Relaxed structures from a DFT study of these cases:
- the reaction In* + F* + SiBr4(g) → InBr* + SiFBr3(g) at a top In atom (originally bonded to 3 O and 3 F) on fluorinated bixbyite In2O3(111), with 3.4 F per nm²
- gaseous InF2Br
- the reaction In* + 3 F* + HBr(g) → In vacancy + InF2Br(g) + HF(g) at a top In atom (originally bonded to 3 O and 3 F) on fluorinated bixbyite In2O3(111), with 3.4 F per nm²
- the reaction In* + 3 F* → In vacancy + InF3(g) at a top In atom (originally bonded to 3 O and 3 F) on fluorinated bixbyite In2O3(111), with 3.4 F per nm²
- the reaction InBr* + 2 F* → In vacancy + InF2Br(g) at a top In atom (originally bonded to 3 O and 3 F) on fluorinated bixbyite In2O3(111), with 3.4 F per nm²
- the reaction In* + F* + HBr(g) → InBr* + HF(g) at a top In atom (originally bonded to 3 O and 3 F) on fluorinated bixbyite In2O3(111), with 3.4 F per nm²
- the reaction In* + 3 F* + SiBr4(g) → In vacancy + InF2Br(g) + SiFBr3(g) at a top In atom (originally bonded to 3 O and 3 F) on fluorinated bixbyite In2O3(111), with 3.4 F per nm²
- a top In atom (originally bonded to 3 O and 3 F) carrying 1 Br (the surface has 1 F fewer) on fluorinated bixbyite In2O3(111), with 3.4 F per nm²

They can include metastable forms and reference structures, such as a clean host or a free molecule. Learned potentials proposed many of the starting structures, and made any amorphous part.

A slab (9 F, 47 In and 66 O atoms), relaxed in r2SCAN+rVV10 with the first 43 atoms held:
122
Lattice="14.3236 0 0 -7.1618 12.4046 0 0 0 27.5" pbc="T T F"
F 4.151 0.143 6.001
F 12.12 3.526 6
F 5.206 8.733 6
F -0.077 6.39 6.285
F 1.662 9.144 6.285
F -1.592 9.274 6.285
O 3.451 6.006 6.653
O -3.689 6.41 6.653
O 0.23 12.391 6.653
O 8.844 3.03 6.839
O 5.36 3.228 6.839
O 7.274 6.145 6.839
O 10.521 0.148 6.889
O 2.026 3.216 6.889
O 8.93 9.039 6.889
In -1.907 5.341 7.19
In 3.485 8.084 7.189
In -1.586 11.382 7.19
In 3.672 1.929 7.34
In 7.034 1.99 7.258
In 10.812 2.217 7.339
In 9.079 5.097 7.258
In 5.366 5.315 7.258
In 6.993 8.256 7.339
In -0.003 8.269 7.433
In 1.715 5.209 7.535
In -3.512 8.311 7.535
In 1.789 11.287 7.535
In 0.351 2.24 7.654
In -5.401 10.977 7.653
In 5.042 11.591 7.654
O 1.878 0.639 7.798
O 12.827 1.309 7.797
O 6.772 10.455 7.797
O -0.246 4.362 8.107
O 3.502 10.012 8.106
O -3.265 10.432 8.107
O 5.278 0.785 8.201
O 11.001 4.179 8.202
O 5.2 7.438 8.201
O -1.668 7.31 8.318
O 1.661 7.307 8.317
O -0.001 10.191 8.318
O 5.445 4.944 9.337
O 7.302 2.236 9.365
O 8.711 5.189 9.353
O 7.452 8.21 9.537
O 10.54 1.85 9.58
O 3.465 2.361 9.561
O 1.935 4.875 9.737
O -3.901 8.257 9.693
O 1.954 11.653 9.723
O 0.308 2.054 9.823
O -5.548 11.11 9.802
O 5.26 11.653 9.824
In 2.048 0.814 10.144
In 5.373 1.313 10.2
In 12.568 1.349 10.165
In 10.457 4.044 10.201
In 5.615 7.102 10.197
In 6.897 10.197 10.248
In -0.004 4.145 10.28
In -3.569 10.313 10.289
In 3.583 10.327 10.29
In 7.145 4.123 10.392
In 3.823 4.237 10.501
In 1.77 6.929 10.455
In 8.896 6.99 10.491
In -2.069 7.378 10.476
In 0.265 10.49 10.454
In 8.767 1.184 10.561
O -0.274 6.233 10.818
O 1.842 9.01 10.792
O -1.565 9.505 10.778
O -1.917 3.495 10.859
O 5.144 9.035 10.936
O -3.233 12.339 10.906
O 6.864 0.072 11.094
O 10.819 5.923 11.145
O 3.773 6.45 11.061
O 5.519 3.078 11.422
O 8.873 3.243 11.433
O 6.975 6.009 11.412
O 1.692 0.9 12.215
O 12.59 1.128 12.25
O 7.205 10.34 12.306
O -3.861 10.1 12.407
O 3.532 10.716 12.413
O 9.001 7.476 12.498
O 3.239 4.258 12.611
O 9.034 0.718 12.718
O 0.231 3.857 12.674
O -1.839 7.609 12.804
O 1.534 6.946 12.918
In 2.104 9.137 12.942
O 0.355 10.266 12.919
In 12.472 3.115 12.989
In -0.351 6.044 12.98
In -1.809 9.671 12.964
In 1.933 2.719 13.072
In -3.828 12.239 13.107
In 7.07 0.086 13.213
In 3.7 6.268 13.182
In 5.438 9.558 13.163
In 11.037 0.233 13.273
In 10.63 6.365 13.341
In 8.916 2.949 13.536
In 5.187 3.22 13.509
In 7.31 6.339 13.493
In 8.708 9.346 13.458
O -2.032 5.069 13.749
O 3.82 8.265 13.739
O -1.891 11.612 13.749
O 6.973 2.144 13.908
O 8.945 5.04 13.897
O 5.462 5.286 13.908
O 3.645 1.855 13.956
O 10.839 2.272 14.047
O 6.908 8.289 14.117
F -5.074 11.151 14.491
F 4.992 11.301 14.479
F -4.042 8.09 14.621

A molecule (2 Br, 4 F and 2 In atoms), relaxed in r2SCAN+rVV10:
8
pbc="F F F"
In 0.425 1.21 -1.038
F 0.296 0.497 -2.821
F -1.244 0.377 -0.07
Br 1.054 3.383 -0.213
In -0.425 -1.211 1.036
F -0.289 -0.474 2.808
F 1.241 -0.388 0.056
Br -1.057 -3.395 0.242
